Relaxed point defects in ErSbTe3 (R3m)

Each is one defect in a periodic cell, named by the atoms that it adds and removes. Nearby atoms may have rearranged, and its site needn't be the most stable one. Unless it was free, the lattice is the bulk crystal's, which may come from another functional.

One interstitial H atom (Er10HSb10Te30, charge -1), relaxed in r2SCAN+rVV10:
51
Lattice="10.7357 -3.719 0 -4.2943 2.4793 -10.3245 0 14.8758 0" pbc="T T T"
Er 6.446 -1.213 -10.309
Er 0.012 9.858 -10.323
Er -2.119 13.668 -10.314
Er 0.21 2.612 -10.236
Er 4.006 2.615 -10.224
Er 2.118 5.903 -10.236
H 2.088 3.709 -9.837
Te 6.313 1.289 -8.738
Te 2.142 8.554 -8.735
Te -2.165 8.681 -8.695
Te 6.455 8.691 -8.701
Te -0.01 12.34 -8.696
Te 4.296 12.336 -8.709
Te -2.096 16.166 -8.729
Te 2.106 1.053 -8.554
Te -0.205 5.048 -8.588
Te 4.406 5.038 -8.565
Te 4.317 -0.003 -5.708
Te -2.127 3.713 -5.693
Te 6.472 3.744 -5.718
Te 2.113 3.778 -5.711
Te 0.067 7.517 -5.693
Te 6.465 11.128 -5.698
Te 2.161 11.176 -5.654
Te 4.307 7.477 -5.64
Te -2.127 11.19 -5.634
Te -0.001 14.895 -5.638
Sb 6.447 -1.267 -4.063
Sb 4.28 2.488 -4.098
Sb 8.592 2.481 -4.075
Sb -0.019 2.483 -3.996
Sb 2.123 6.187 -4.008
Sb 6.427 6.168 -4.008
Sb -0.009 9.907 -3.984
Sb 4.291 9.93 -3.998
Sb 8.568 9.935 -3.979
Sb 2.159 13.641 -4.003
Te 6.447 1.257 -2.168
Te 2.198 1.245 -1.873
Te 4.307 4.894 -1.883
Te 8.554 4.902 -1.879
Te -0.085 4.978 -1.882
Te 6.436 8.638 -1.892
Te 2.169 8.692 -1.878
Te 0.005 12.412 -1.876
Te 4.324 12.462 -1.859
Te 8.562 -2.416 -1.846
Er 2.062 3.736 -0.024
Er 8.577 7.378 -0.002
Er 0.003 7.452 -0.007
Er 6.44 11.116 -0.002

One interstitial H atom (Er10HSb10Te30, atomic moments summing to 0.6 μB), loosely relaxed in r2SCAN+rVV10:
51
Lattice="10.7357 -3.719 0 -4.2943 2.4793 -10.3245 0 14.8758 0" pbc="T T T"
Er 4.257 2.471 -10.314
Er 6.421 6.203 -10.295
Er -0.03 9.917 -10.3
Er 4.265 9.927 -10.285
Er -2.192 13.639 -10.26
Er 2.104 13.638 -10.281
Er 6.394 13.647 -10.307
Te 0.006 4.97 -8.802
Te 2.105 1.248 -8.663
Te 6.42 1.245 -8.669
Te 4.256 4.954 -8.681
Te -2.181 8.656 -8.67
Te 2.109 8.658 -8.674
Te 4.255 12.397 -8.652
Te 6.389 8.661 -8.639
Te -0.042 12.373 -8.644
Te -2.192 16.146 -8.648
H -0.866 4.562 -6.944
Te 4.27 0.003 -5.663
Te 2.164 3.744 -5.651
Te 6.44 3.763 -5.667
Te -2.03 3.866 -5.743
Te 0.013 7.506 -5.668
Te 4.282 7.456 -5.669
Te 6.398 11.136 -5.675
Te -2.152 11.202 -5.67
Te 2.147 11.191 -5.673
Te -0.008 14.909 -5.658
Sb 6.311 -1.35 -4.059
Sb -0.005 2.498 -4.025
Sb 4.294 2.453 -3.998
Sb 8.591 2.541 -4.028
Sb 2.119 6.199 -4.005
Sb 6.422 6.214 -4.015
Sb 4.252 9.88 -4.014
Sb 8.544 9.925 -3.999
Sb -0.011 9.958 -4.029
Sb 2.104 13.64 -4.008
Te 8.547 -2.477 -1.868
Te 2.111 1.247 -1.899
Te 6.425 1.239 -1.895
Te -0.04 4.983 -1.891
Te 4.27 4.968 -1.894
Te 8.595 5.002 -1.895
Te 2.112 8.694 -1.861
Te 6.411 8.688 -1.867
Te -0.031 12.403 -1.86
Te 4.226 12.359 -1.826
Er 4.258 -0.057 -0.021
Er 2.082 3.742 -0.028
Er 6.484 3.748 -0.049
